Relaxed structures: amorphous Ge15Te72Se13

A learned potential made each cell by melting and quenching, and DFT then relaxed it at 0 K.

A cell of the glass, with its volume free (15 Ge, 13 Se and 72 Te atoms), relaxed in r2SCAN+rVV10:
100
Lattice="15.0899 0 0 0 15.0899 0 0 0 15.0899" pbc="T T T"
Se 10.027 8.894 0.017
Te 7.071 10.325 0.361
Te 9.777 1.167 0.533
Te 2.876 8.087 0.614
Te 12.528 1.474 0.875
Se 4.837 11.487 0.874
Te 1.758 13.321 1.512
Te 7.52 4.317 1.559
Ge 11.28 5.366 1.585
Te 12.76 10.894 1.732
Ge 3.031 3.235 1.834
Te 13.048 7.298 1.993
Se 4.409 1.284 2.131
Te 8.994 6.529 2.256
Ge 4.061 9.741 2.327
Ge 7.317 13.654 2.345
Te 8.751 11.461 2.45
Te 11.334 13.138 2.409
Te 1.514 6.588 2.514
Te 0.774 2.301 2.779
Ge 2.429 0.266 3.046
Te 11.828 3.452 3.217
Te 13.422 14.882 3.219
Te 3.915 5.233 3.293
Te 6.274 8.677 3.306
Se 5.324 13.184 3.592
Se 8.242 0.21 3.811
Te 6.407 3.482 4.019
Te 2.271 10.376 4.149
Te 11.45 7.972 4.178
Te 13.004 10.183 4.761
Se 14.636 5.767 5.052
Te 14.886 13.097 5.156
Ge 6.408 14.551 5.214
Te 2.691 14.75 5.634
Te 7.166 5.472 5.838
Te 5.184 7.933 5.757
Se 4.861 1.085 6.033
Te 10.836 4.946 5.961
Te 8.689 9.511 6.048
Te 4.133 10.662 6.124
Te 10.746 1.239 6.487
Te 2.644 3.934 6.479
Ge 13.336 4.514 6.638
Te 14.215 2.075 6.818
Te 10.724 13.365 6.799
Te 0.037 9.479 6.949
Ge 0.305 6.873 7.007
Te 7.367 12.965 7.102
Te 10.912 10.422 7.424
Te 13.446 13.36 7.538
Te 8.324 1.9 7.638
Se 2.555 6.238 7.562
Te 8.243 7.512 8.062
Te 5.6 4.156 8.341
Te 10.849 6.696 8.271
Se 13.925 5.794 8.594
Ge 12.381 1.172 8.698
Te 1.488 2.603 8.788
Te 2.267 9.932 8.94
Te 7.036 14.524 9.363
Te 3.508 14.314 9.461
Te 4.629 8.335 9.633
Te 9.229 10.86 9.739
Se 11.519 3.287 9.908
Ge 9.193 2.941 9.952
Te 7.508 4.999 10.223
Te 1.049 13.47 10.438
Te 3.738 3.345 10.495
Te 13.418 10.839 10.602
Te 5.359 12.536 10.571
Te 0.611 8.591 10.789
Te 11.086 12.526 10.891
Se 11.19 7.829 11.513
Te 0.29 1.826 11.631
Te 3.952 6.844 11.753
Se 8.368 1.81 11.892
Te 7.422 9.054 11.902
Te 4.546 1.057 11.959
Te 12.477 0.813 12.121
Te 14.849 4.497 12.072
Se 3.52 10.986 12.487
Ge 12.685 9.334 12.624
Ge 1.969 12.749 12.813
Ge 9.397 7.792 13.043
Ge 9.969 0.351 13.069
Ge 1.56 9.409 13.249
Te 8.476 13.228 13.356
Te 8.878 5.283 13.461
Te 14.36 7.692 13.798
Te 5.651 7.938 13.789
Te 5.497 2.954 13.854
Te 11.55 4.792 14.132
Te 0.157 11.476 14.129
Te 11.292 11.024 14.179
Te 13.24 14.292 14.24
Te 2.669 14.786 14.305
Te 2.946 3.96 14.412
Te 14.797 4.477 14.831
Te 6.743 14.571 15.016

A cell of the glass, with its volume free (15 Ge, 13 Se and 72 Te atoms), relaxed in r2SCAN+rVV10:
100
Lattice="15.1835 0 0 0 15.1835 0 0 0 15.1835" pbc="T T T"
Te 10.549 9.562 0.284
Te 2.434 11.82 0.274
Te 7.011 14.767 0.712
Te 4.193 0.5 0.825
Te 0.907 0.628 0.795
Te 8.211 3.636 0.811
Te 2.397 4.783 1.011
Te 6.952 9.648 1.017
Te 12.251 13.667 1.404
Te 11.357 5.331 1.5
Te 6.414 5.614 1.83
Te 13.948 6.123 2.166
Te 14.389 9.514 2.24
Te 12.295 1.068 2.437
Te 8.095 1.389 2.401
Te 4.915 8.423 2.578
Te 8.981 12.504 2.867
Te 1.988 6.721 3.173
Te 10.422 8.21 3.231
Te 4.667 2.492 3.488
Te 14.853 11.93 3.581
Se 2.685 13.966 3.825
Se 0.881 3.007 4.018
Te 6.472 11.954 3.951
Te 10.67 10.821 4.289
Ge 4.31 0.298 4.81
Te 7.323 5.61 4.839
Te 1.824 10.688 4.774
Ge 1.978 4.885 5.043
Te 6.062 8.102 5.059
Te 13.315 8.376 5.062
Te 10.343 0.108 5.376
Te 9.893 6.553 5.448
Te 14.37 15.107 5.438
Te 12.348 3.727 5.552
Ge 14.635 2.542 5.843
Te 4.401 4.199 5.782
Te 6.242 13.962 5.789
Ge 1.715 14.333 5.975
Te 0.523 8.873 6.476
Se 3.1 0.847 6.825
Ge 11.066 1.984 7.05
Te 0.632 5.724 7.123
Te 8.741 9.606 7.261
Te 9.887 13.384 7.309
Te 4.656 10.682 7.376
Se 12.142 8.043 7.511
Te 12.385 12.222 7.572
Te 1.233 12.395 7.638
Se 4.553 6.332 7.731
Ge 13.574 14.516 7.952
Te 0.552 3.112 8.125
Te 9.176 3.353 8.254
Te 7.056 11.306 8.622
Te 7.083 0.832 8.668
Se 12.243 1.034 8.913
Te 8.33 7.375 8.896
Te 3.507 8.896 9.152
Te 13.551 7.181 9.45
Te 0.53 14.456 9.396
Te 5.037 14.258 9.595
Se 3.822 2.851 9.695
Te 13.114 4.46 9.828
Ge 4.429 5.169 9.774
Ge 6.037 2.416 10.508
Te 14.265 10.522 10.507
Te 9.837 2.489 10.897
Te 6.832 4.855 10.854
Te 9.593 8.538 11.009
Te 3.214 11.08 11.045
Te 8.892 13.774 11.146
Se 2.929 6.404 11.213
Te 1.158 4.549 11.741
Te 11.139 4.815 11.788
Ge 6.404 14.35 11.786
Te 14.498 1.785 12.129
Te 12.081 11.31 12.086
Te 7.409 9.682 12.185
Ge 1.015 10.481 12.246
Te 13.124 14.017 12.186
Se 2.608 14.6 12.342
Se 6.265 1.383 12.656
Te 13.015 7.019 13.122
Ge 1.41 1.13 13.512
Te 2.98 3.252 13.481
Se 5.785 12.748 13.466
Te 1.15 8.318 13.724
Te 9.425 12.723 13.654
Se 0.458 12.206 13.902
Te 10.748 1.738 14.03
Se 8.932 6.221 13.965
Ge 7.26 7.972 14.173
Ge 3.78 13.792 14.236
Ge 11.394 14.409 14.161
Te 5.172 6.358 14.339
Te 3.696 8.959 14.604
Ge 11.027 7.088 14.75
Te 15.043 5.135 14.954
Te 13.112 10.516 14.976
Te 13.449 1.996 15.166

A cell of the glass, with its volume free (15 Ge, 13 Se and 72 Te atoms), relaxed in r2SCAN+rVV10:
100
Lattice="15.2169 0 0 0 15.2169 0 0 0 15.2169" pbc="T T T"
Te 9.415 8.421 0.103
Te 0.421 3.211 0.346
Ge 6.868 8.852 0.291
Te 12.884 7.425 0.457
Ge 13.979 13.574 0.636
Te 5.556 6.686 0.821
Te 1.587 6.544 0.973
Te 10.459 14.299 1.208
Ge 6.654 12.706 1.539
Te 3.503 8.461 1.637
Ge 2.513 12.799 1.628
Te 12.546 3.462 1.693
Te 0.78 14.741 1.8
Te 4.614 14.336 1.913
Te 9.895 2.107 2.017
Te 8.775 4.855 1.997
Te 12.421 12.369 2.302
Te 6.078 10.27 2.357
Te 10.083 8.914 2.719
Te 6.315 3.85 2.909
Te 14.871 10.372 2.863
Se 8.335 13.438 3.001
Te 7.208 1.17 3.063
Te 3.029 2.905 3.325
Te 2.269 11.087 3.62
Te 0.12 6.239 3.722
Te 10.642 6.364 3.766
Te 2.727 5.468 4.395
Se 12.559 1.094 4.47
Te 14.569 2.481 5.332
Te 7.501 10.29 5.313
Se 11.987 10.014 5.444
Ge 14.199 10.954 5.363
Se 14.715 13.273 5.639
Te 5.869 7.168 5.701
Se 10.609 13.542 5.736
Te 3.394 1.498 5.758
Te 3.605 8.601 5.839
Te 5.094 11.438 5.859
Te 10.665 3.617 5.971
Te 13.773 6.672 6.022
Ge 12.734 14.522 6.049
Te 6.912 14.059 6.293
Te 8.27 1.348 6.359
Te 9.154 5.912 6.442
Ge 13.171 4.267 6.711
Se 0.284 9.722 6.88
Ge 10.953 11.52 6.961
Te 5.697 3.306 7.296
Te 1.665 2.776 7.519
Ge 2.106 11.252 7.705
Te 8.789 10.318 7.807
Se 3.592 14.395 8.113
Se 13.014 0.4 8.162
Te 3.566 4.572 8.742
Se 12.562 11.743 8.68
Ge 5.903 14.186 8.694
Te 7.537 4.992 8.822
Te 5.83 7.308 8.803
Te 2.888 8.811 8.764
Ge 8.788 0.892 8.931
Te 13.96 4.157 9.27
Se 9.549 13.89 9.336
Ge 11.927 13.922 9.419
Te 10.229 2.887 9.743
Te 14.724 6.79 9.721
Te 10.597 7.615 9.743
Se 0.955 12.145 9.779
Se 6.683 0.762 10.052
Te 5.916 11.989 10.11
Ge 2.56 13.832 10.178
Te 1.348 0.835 10.888
Te 4.002 2.92 11.421
Te 1.975 9.433 11.499
Te 12.694 7.35 11.567
Te 8.775 8.7 11.581
Te 9.809 11.266 11.707
Te 5.433 7.264 11.819
Te 13.357 1.584 12.021
Te 4.386 13.345 11.977
Te 12.4 14.14 11.955
Te 2.759 6.869 12.237
Ge 10.829 2.358 12.254
Te 13.856 10.084 12.272
Te 6.392 4.04 12.601
Te 9.208 0.431 13.041
Te 14.549 4.339 13.252
Te 10.328 4.709 13.34
Te 6.123 10.201 13.389
Te 1.679 0.187 13.554
Te 15.151 12.551 13.567
Te 11.596 10.864 13.738
Te 4.086 1.523 14.029
Te 7.492 2.12 14.315
Te 15.207 8.036 14.348
Te 7.61 12.421 14.357
Ge 12.477 4.928 14.799
Te 2.084 11.226 14.767
Te 3.037 4.024 15.127
Se 12.606 0.104 15.152

A cell of the glass, with its volume free (15 Ge, 13 Se and 72 Te atoms), relaxed in r2SCAN+rVV10:
100
Lattice="15.3214 0 0 0 15.3214 0 0 0 15.3214" pbc="T T T"
Ge 0.641 9.534 0.343
Te 12.13 14.38 0.447
Te 2.998 12.823 0.521
Te 0.285 12.191 0.696
Te 7.356 12.233 0.741
Te 0.16 1.49 0.766
Te 9.275 2.503 0.768
Ge 13.44 6.179 1.05
Te 6.924 7.509 1.108
Te 6.667 1.542 1.372
Ge 0.438 3.953 1.556
Te 8.859 9.598 1.563
Te 11.694 11.979 1.874
Ge 4.098 5.056 2.347
Te 12.961 8.4 2.362
Se 13.794 4.521 2.754
Te 8.379 5.554 2.798
Te 0.351 8.513 2.791
Te 5.64 11.596 2.796
Te 10.871 1.835 2.907
Se 2.248 3.693 3.031
Te 3.74 7.517 3.07
Te 3.702 0.083 3.154
Te 8.052 15.14 3.599
Se 15.093 14.243 3.801
Ge 5.793 13.907 3.992
Te 5.756 3.794 4.088
Se 2.635 11.553 4.274
Te 11.58 12.749 4.52
Ge 1.987 13.822 4.595
Te 9.842 3.548 4.86
Te 9.002 7.296 4.909
Te 6.85 8.899 5.184
Te 4.092 1.885 5.324
Te 8.963 13.02 5.381
Se 14.679 2.27 5.451
Te 12.212 5.167 5.494
Ge 3.19 6.513 5.507
Ge 14.942 15.304 5.933
Te 1.056 8.051 6.153
Ge 1.55 10.599 6.245
Se 14.722 11.642 6.157
Te 11.647 9.088 6.495
Te 5.595 14.03 6.588
Se 1.805 14.771 6.785
Te 5.169 7.634 7.014
Te 5.451 11.354 7.184
Se 13.105 14.633 7.295
Te 6.622 4.774 7.541
Te 7.733 2.176 7.723
Ge 14.57 2.924 7.752
Te 12.029 6.63 7.796
Te 0.316 5.288 7.941
Te 3.027 4.626 8.023
Te 13.525 10.412 8.093
Te 2.969 11.321 8.348
Te 9.302 14.534 8.316
Te 12.111 3.143 8.588
Te 9.158 11.8 8.907
Te 8.127 8.464 9.139
Te 0.62 1.331 9.321
Ge 14.207 14.653 9.423
Te 8.24 5.774 9.658
Te 0.078 12.416 10.047
Ge 6.993 1.452 10.103
Se 4.748 0.576 10.337
Te 0.903 8.822 10.355
Te 5.74 9.074 10.397
Te 11.254 11.452 10.528
Se 8.823 0.08 10.779
Te 2.877 4.334 10.838
Te 13.429 8.387 10.833
Ge 12.489 2.143 10.966
Te 12.325 14.907 11.191
Te 14.09 5.662 11.553
Ge 4.517 2.52 11.703
Te 10.402 7.319 11.689
Se 6.819 3.139 11.792
Te 7.214 12.729 11.984
Te 14.667 2.764 12.33
Te 10.578 3.201 12.367
Te 2.339 7.668 12.376
Te 1.78 0.236 12.786
Ge 11.823 5.468 12.841
Te 6.297 10.236 12.821
Te 15.239 12.429 12.91
Te 9.682 12.311 13.133
Te 3.21 13.229 13.096
Te 8.152 6.866 13.883
Te 12.951 11.049 13.859
Te 3.345 2.199 14.019
Se 14.268 8.862 14.042
Te 9.983 8.888 14.281
Te 2.922 9.532 14.338
Te 9.813 14.921 14.39
Te 13.234 2.149 14.663
Te 0.384 5.812 15.081
Te 6.075 14.71 15.069
Se 11.469 5.52 15.223
Te 4.966 5.084 15.265

A cell of the glass, with its volume free (15 Ge, 13 Se and 72 Te atoms), relaxed in r2SCAN+rVV10:
100
Lattice="15.1032 0 0 0 15.1032 0 0 0 15.1032" pbc="T T T"
Te 0.539 1.658 0.109
Ge 11.809 2.193 0.297
Te 3.653 3.312 0.51
Te 11.376 12.76 0.622
Se 3.079 7.109 0.653
Te 0.642 14.035 0.814
Te 9.454 3.163 0.919
Te 10.719 5.593 1.101
Te 10.096 9.886 1.13
Te 5.968 4.736 1.185
Te 2.457 10.799 1.558
Te 7.378 12.524 1.641
Te 13.837 2.677 1.927
Te 5.909 8.368 2.244
Te 3.811 14.741 2.156
Ge 9.699 13.275 2.579
Te 13.869 10.8 2.727
Te 6.008 1.153 2.941
Se 9.498 0.487 3.019
Te 14.318 6.549 3.033
Te 11.527 8.518 3.144
Se 13.243 14.604 3.462
Te 1.822 0.751 3.679
Te 2.599 9.037 3.785
Te 1.514 5.305 3.931
Te 9.327 6.684 3.983
Ge 15.087 8.839 4.033
Te 6.261 11.98 4.122
Te 7.584 9.375 4.209
Ge 11.428 0.742 4.377
Se 11.668 3.113 4.497
Se 10.385 12.017 4.505
Ge 12.742 12.485 4.465
Te 2.45 11.989 5.244
Te 3.682 3.128 5.591
Te 5.722 1.026 5.73
Te 8.109 3.423 6.125
Te 5.37 7.011 6.153
Ge 0.509 4.763 6.282
Te 2.334 14.518 6.3
Te 0.101 2.205 6.515
Se 10.981 15.048 6.533
Ge 12.807 3.27 6.63
Te 9.635 5.759 6.614
Ge 2.782 7.985 6.565
Te 14.665 8.748 6.589
Te 7.635 13.712 6.64
Se 13.402 5.582 6.72
Ge 0.525 11.184 6.857
Te 13.474 12.61 6.964
Te 10.88 9.093 7.24
Ge 4.427 4.892 7.366
Ge 9.63 1.726 7.469
Te 5.599 11.949 7.702
Te 8.279 9.84 7.877
Te 2.03 5.844 8.187
Te 3.528 9.479 8.722
Te 11.496 2.851 8.89
Te 6.96 7.625 8.949
Te 3.813 13.67 8.949
Te 5.196 1.131 8.988
Te 8.309 0.144 9.06
Te 10.703 12.403 9.337
Te 2.538 2.019 9.373
Te 5.905 4.171 9.372
Te 1.275 10.977 9.356
Te 14.559 14.739 9.547
Te 11.871 9.849 9.758
Te 14.675 3.463 10.315
Te 9.801 5.322 10.364
Te 7.451 12.317 10.928
Te 12.112 14.114 10.857
Te 14.077 7.242 10.984
Te 8.405 7.504 11.432
Te 9.003 2.967 11.547
Te 5.482 10.543 11.708
Ge 0.475 5.303 11.91
Te 14.91 0.99 11.985
Se 2.816 5.83 12.03
Te 2.954 2.025 12.16
Te 5.723 2.877 12.284
Te 12.863 10.981 12.726
Ge 14.627 9.024 12.809
Se 1.821 9.651 12.775
Te 3.604 14.059 13.073
Se 12.151 3.253 13.231
Te 8.996 12.607 13.214
Te 0.779 13.367 13.189
Te 11.738 5.777 13.579
Te 10.819 9.21 13.577
Te 8.812 0.278 13.765
Te 6.927 5.877 13.954
Te 4.641 11.63 14.107
Te 6.119 0.711 14.189
Se 0.177 4.75 14.226
Ge 2.499 5.292 14.348
Se 12.056 0.016 14.482
Te 6.644 8.676 14.733
Ge 1.711 8.908 15.04
Se 14.496 8.291 15.073

A cell of the glass, with its volume free (15 Ge, 13 Se and 72 Te atoms), relaxed in r2SCAN+rVV10:
100
Lattice="15.18 0 0 0 15.18 0 0 0 15.18" pbc="T T T"
Se 2.556 3.99 0.025
Ge 5.924 7.919 0.01
Te 11.969 6.413 0.132
Ge 14.394 7.405 0.192
Ge 2.517 12.051 0.45
Se 7.47 9.651 0.624
Se 4.823 12.61 0.828
Te 2.152 9.569 1.249
Te 9.479 0.962 1.319
Te 8.314 5.107 1.313
Te 5.37 2.386 1.492
Te 14.309 2.396 1.465
Te 10.96 8.549 1.523
Te 9.904 12.187 1.629
Te 0.968 13.675 1.771
Te 12.572 12.745 1.932
Te 4.53 7.143 2.071
Te 0.588 6.531 2.287
Te 4.282 0.335 3.076
Te 13.928 4.635 3.095
Ge 6.704 6.201 3.088
Te 11.875 14.976 3.458
Te 8.342 1.9 3.623
Te 3.432 4.336 3.78
Te 10.504 4.768 3.922
Te 5.021 10.927 4
Te 14.487 0.618 4.118
Se 7.945 7.942 4.1
Te 2.459 9.974 4.067
Te 11.765 7.363 4.161
Te 9.149 11.282 4.204
Te 6.821 14.922 4.471
Te 2.607 1.863 4.984
Te 5.889 4.632 5.053
Te 11.7 10.447 5.166
Ge 6.251 9.072 5.383
Te 0.303 12.283 5.579
Te 13.311 2.411 6.048
Te 14.288 9.05 6.046
Te 9.318 13.841 6.132
Te 12.826 12.985 6.344
Te 9.205 5.057 6.356
Te 4.605 7.355 6.432
Te 1.95 14.381 6.354
Te 0.269 6.206 6.519
Ge 11.424 6.541 6.906
Te 7.92 10.012 7.196
Te 9.683 1.27 7.285
Te 1.106 3.489 7.276
Te 5.086 13.512 7.303
Te 2.958 9.485 7.402
Ge 7.539 12.566 7.748
Te 13.745 0.486 8.083
Te 3.638 4.266 8.246
Te 11.947 4.244 8.265
Te 6.918 1.503 8.442
Ge 13.273 9.494 8.401
Ge 1.416 7.606 8.451
Te 6.904 5.943 8.855
Te 10.998 8.28 8.881
Te 12.765 11.979 9.103
Te 11.361 0.698 9.645
Ge 4.356 12.859 9.73
Te 1.771 12.375 9.771
Te 8.141 3.586 9.854
Te 14.126 4.535 9.916
Se 8.629 12.698 9.872
Te 4.368 1.48 10.083
Te 2.745 6.069 10.119
Te 15.077 8.855 10.151
Se 5.185 10.675 10.2
Te 1.092 14.88 10.685
Te 6.031 7.386 11.038
Ge 7.313 11.146 11.136
Se 5.099 14.439 11.324
Te 11.539 10.325 11.406
Te 8.388 8.82 11.614
Te 10.149 5.361 11.801
Te 12.813 6.009 11.925
Te 13.035 14.515 11.926
Se 1.332 2.854 11.965
Te 9.072 1.043 12.057
Te 5.377 3.118 12.106
Se 7.048 12.461 13.124
Te 0.663 6.9 13.205
Ge 1.586 14.339 13.213
Se 2.205 12.021 13.269
Te 10.596 14.257 13.26
Ge 3.181 2.507 13.449
Te 9.92 3.254 13.582
Se 4.598 9.215 13.651
Ge 0.703 4.347 13.757
Te 6.941 5.771 14.111
Te 11.65 10.305 14.175
Se 3.362 0.303 14.323
Se 13.723 3.696 14.44
Ge 5.919 10.994 14.601
Te 14.561 14.535 14.597
Te 6.932 0.792 15.121
Te 14.324 10.045 15.124
